Relaxed surfaces of HgV2O6 (Ccce)

Miller indices refer to the conventional cell with roughly a = 5.1 Å, b = 17.4 Å, c = 5.1 Å. A slab's termination, or an adsorbate's site, needn't be the most stable one. Unless it was free, the lattice is the bulk crystal's, which may come from another functional.

A (010) slab (4 Hg, 24 O and 8 V atoms), relaxed in r2SCAN+rVV10:
36
Lattice="5.075 0 0 0 5.0751 0 0 0 30.9871" pbc="T T F"
O 0 0 7.275
O 2.538 2.538 7.275
V 0 0 8.827
V 2.538 2.538 8.827
O 3.611 1.073 9.4
O 1.073 1.464 9.4
O 4.002 3.611 9.4
O 1.464 4.002 9.4
Hg 2.538 0 11.11
Hg 0 2.538 11.11
O 1.463 1.074 12.819
O 4 1.463 12.819
O 1.075 3.612 12.819
O 3.612 4.001 12.819
V 0 0 13.389
V 2.538 2.538 13.389
O 0 0 14.943
O 2.538 2.538 14.943
O 2.538 0 16.044
O 0 2.538 16.044
V 2.538 0 17.598
V 0 2.538 17.598
O 1.075 1.074 18.168
O 3.612 1.463 18.168
O 1.463 3.612 18.168
O 4 4.001 18.168
Hg 0 0 19.877
Hg 2.538 2.538 19.877
O 4.002 1.073 21.587
O 1.464 1.464 21.587
O 3.611 3.611 21.587
O 1.073 4.002 21.587
V 2.538 0 22.16
V 0 2.538 22.16
O 2.538 0 23.712
O 0 2.538 23.712

A (130) slab (6 Hg, 36 O and 12 V atoms), relaxed in r2SCAN+rVV10 with the first 24 atoms held:
54
Lattice="5.0751 0 0 0 11.6089 0 0 0 29.1636" pbc="T T F"
O 1.461 6.986 12.015
V 2.538 1.608 12.13
O 2.538 9.548 12.305
O 0 10.38 13.027
V 0 6.711 13.202
O 1.076 1.334 13.317
O 3.614 1.081 13.608
Hg 0 3.328 13.624
O 3.614 5.575 13.64
O 1.076 5.322 13.93
V 0 11.553 14.046
O 0 7.884 14.22
O 2.538 8.716 14.943
V 2.538 5.047 15.117
O 1.461 11.279 15.233
Hg 2.538 1.664 15.54
O 3.999 11.026 15.524
O 3.999 3.911 15.556
O 1.461 3.658 15.846
V 2.538 9.889 15.962
O 2.538 6.22 16.136
O 0 7.052 16.859
V 0 3.383 17.033
O 1.076 9.615 17.149
O 2.911 4.561 7.048
O 4.517 6.507 7.944
V 3.654 5.051 8.35
Hg 0.858 7.458 8.933
O 4.78 3.815 9.093
O 2.42 5.313 9.567
O 0.07 1.177 9.692
O 2.276 8.573 9.779
V 0.083 2.632 10.283
O 2.598 0.426 11.133
O 1.556 2.932 11.244
V 2.599 8.222 11.453
Hg 2.813 5.09 11.604
O 3.982 2.777 11.665
O 4.126 7.317 11.738
O 3.486 9.284 17.426
O 3.63 2.215 17.499
Hg 4.799 11.511 17.56
V 5.014 8.379 17.71
O 0.982 2.06 17.919
O 5.015 4.566 18.03
V 2.455 2.36 18.88
O 0.261 8.027 19.384
O 2.467 3.815 19.471
O 0.117 11.288 19.596
O 2.832 1.177 20.071
Hg 1.68 9.143 20.231
V 3.959 11.549 20.813
O 3.096 10.094 21.22
O 4.702 0.43 22.115

A (110) slab (6 Hg, 36 O and 12 V atoms), relaxed in r2SCAN+rVV10 with the first 18 atoms held:
54
Lattice="5.0751 0 0 0 9.1245 0 0 0 28.878" pbc="T T F"
O 0 4.739 12.155
O 3.999 1.34 12.291
V 0 6.231 12.587
O 1.461 1.233 12.661
Hg 2.538 8.419 13.22
O 1.461 6.48 13.78
V 0 1.482 13.854
O 3.999 6.373 14.149
O 0 2.974 14.286
O 2.538 4.033 14.592
O 3.614 0.634 14.729
V 2.538 5.525 15.024
O 1.076 0.527 15.098
Hg 0 7.713 15.658
O 1.076 5.774 16.217
V 2.538 0.776 16.291
O 3.614 5.667 16.587
O 2.538 2.269 16.723
O 4.759 6.704 6.648
O 1.036 8.947 7.356
Hg 2.751 0.817 7.537
O 4.412 1.924 7.569
V 0.259 7.49 7.889
O 1.575 6.641 8.665
O 0.471 4.068 8.802
V 4.994 2.615 9.071
O 3.964 7.828 9.097
O 3.564 2.551 10.05
O 1.172 1.684 10.068
O 3.178 5.25 10.139
V 2.683 6.724 10.064
Hg 0.121 9.039 10.71
O 1.393 7.1 11.297
V 2.564 2.223 11.509
O 3.952 7.341 11.659
O 2.378 3.655 12.087
O 0.159 3.353 16.791
O 3.661 8.791 17.219
V 5.049 4.784 17.369
O 1.144 9.032 17.581
Hg 2.417 7.093 18.168
O 4.434 1.758 18.739
V 4.929 0.284 18.814
O 4.049 4.456 18.828
O 1.365 5.323 18.81
V 2.619 4.393 19.807
O 3.649 8.304 19.781
O 2.067 2.939 20.076
O 0.962 0.366 20.213
V 2.279 8.642 20.989
O 3.201 5.083 21.309
Hg 4.862 6.19 21.341
O 1.502 7.184 21.522
O 2.854 0.304 22.23

A (010) slab (6 Hg, 36 O and 12 V atoms), relaxed in r2SCAN+rVV10 with the first 22 atoms held:
54
Lattice="5.075 0 0 0 5.0751 0 0 0 39.7516" pbc="T T F"
O 0 0 14.943
O 2.538 2.538 14.943
O 2.538 0 16.045
O 0 2.538 16.045
V 2.538 0 17.598
V 0 2.538 17.598
O 1.076 1.076 18.169
O 3.614 1.461 18.169
O 1.461 3.614 18.169
O 3.999 3.999 18.169
Hg 0 0 19.876
Hg 2.538 2.538 19.876
O 3.999 1.076 21.583
O 1.461 1.461 21.583
O 3.614 3.614 21.583
O 1.076 3.999 21.583
V 2.538 0 22.153
V 0 2.538 22.153
O 2.538 0 23.707
O 0 2.538 23.707
O 0 0 24.809
O 2.538 2.538 24.809
O 0 0 7.276
O 2.538 2.538 7.276
V 0 0 8.828
V 2.538 2.538 8.828
O 3.611 1.073 9.401
O 1.073 1.464 9.401
O 4.002 3.611 9.401
O 1.464 4.002 9.401
Hg 2.538 0 11.111
Hg 0 2.538 11.111
O 1.463 1.075 12.818
O 4 1.463 12.818
O 1.075 3.612 12.818
O 3.612 4 12.818
V 0 0 13.389
V 2.538 2.538 13.389
V 0 0 26.363
V 2.538 2.538 26.363
O 3.612 1.075 26.933
O 1.075 1.463 26.933
O 4 3.612 26.933
O 1.463 4 26.933
Hg 2.538 0 28.641
Hg 0 2.538 28.641
O 1.464 1.073 30.35
O 4.002 1.464 30.35
O 1.073 3.611 30.35
O 3.611 4.002 30.35
V 0 0 30.923
V 2.538 2.538 30.923
O 0 0 32.476
O 2.538 2.538 32.476
